Relaxed structures: AlP/AlAs0.5P0.5 on AlAs0.5P0.5(001)

Each layer is strained to the substrate's lattice, and an alloy is one quasirandom cell.

A superlattice of the two layers (Al48As14P34), relaxed in r2SCAN:
96
Lattice="7.8687 0 0 0 7.8687 0 0 0 32.7555" pbc="T T T"
Al 0 3.938 0.724
Al 3.934 3.97 0.695
Al 3.926 7.833 0.682
Al 0.009 7.865 0.711
P 1.975 3.941 2.046
P 5.894 3.941 2.044
P 1.975 7.862 2.044
P 5.894 7.862 2.027
Al 1.975 1.967 3.373
Al 5.893 1.964 3.368
Al 1.968 5.902 3.386
Al 5.901 5.905 3.38
P 3.936 1.966 4.715
P 7.867 1.966 4.7
P 3.936 5.903 4.718
P 7.867 5.903 4.716
Al 0 0.003 6.046
Al 3.935 3.934 6.049
Al 7.868 3.931 6.044
Al 3.934 0.001 6.051
P 1.966 0.001 7.383
P 5.903 0.001 7.384
P 1.966 3.933 7.383
P 5.903 3.933 7.383
Al 1.967 1.966 8.72
Al 5.902 1.967 8.719
Al 1.967 5.902 8.719
Al 5.902 5.902 8.717
P 3.935 1.966 10.055
P 7.867 1.966 10.055
P 3.935 5.903 10.056
P 7.867 5.903 10.054
Al 3.938 0.001 11.394
Al 7.865 0 11.392
Al -0.001 3.934 11.387
Al 3.935 3.933 11.389
P 1.966 0.002 12.723
P 5.903 0.002 12.739
P 1.966 3.933 12.721
P 5.903 3.933 12.723
Al 1.96 1.967 14.06
Al 5.908 1.976 14.073
Al 1.967 5.901 14.051
Al 5.901 5.893 14.064
P 0.006 1.975 15.414
P 3.927 1.975 15.394
P 0.007 5.893 15.395
P 3.928 5.894 15.393
Al 3.931 0.001 16.713
Al 3.897 3.934 16.744
Al 0.003 7.857 16.728
Al 0.038 3.946 16.76
P 1.975 3.944 18.132
As 5.895 3.943 18.148
As 1.974 7.861 18.153
As 5.894 7.86 18.152
Al 1.969 2.019 19.514
Al 2.006 5.851 19.547
Al 5.9 1.969 19.565
Al 5.86 5.899 19.597
As 0.017 1.984 20.972
As 3.918 1.982 20.971
As 0.015 5.886 20.966
P 3.917 5.885 20.955
Al 3.886 7.818 22.328
Al 0.002 3.938 22.423
Al 3.931 3.984 22.373
Al 0.05 7.866 22.377
P 1.983 3.949 23.737
P 5.885 3.951 23.736
P 1.984 7.853 23.739
As 5.887 7.855 23.736
Al 2.014 1.97 25.053
Al 5.854 2.016 25.098
Al 1.971 5.898 25.098
Al 5.899 5.855 25.142
As 0.015 1.983 26.461
P 3.918 1.984 26.46
P 0.016 5.885 26.456
P 3.919 5.886 26.459
Al 3.885 3.938 27.822
Al 0.003 7.819 27.818
Al 3.931 7.867 27.772
Al 0.051 3.984 27.868
P 1.984 3.953 29.242
As 5.887 3.951 29.224
As 1.983 7.853 29.229
As 5.885 7.851 29.224
Al 1.97 2.007 30.596
Al 5.9 1.969 30.628
Al 2.021 5.864 30.65
Al 5.847 5.899 30.683
As 0.009 1.973 32.043
As 3.926 1.973 32.045
As 0.008 5.896 32.04
P 3.925 5.894 32.065
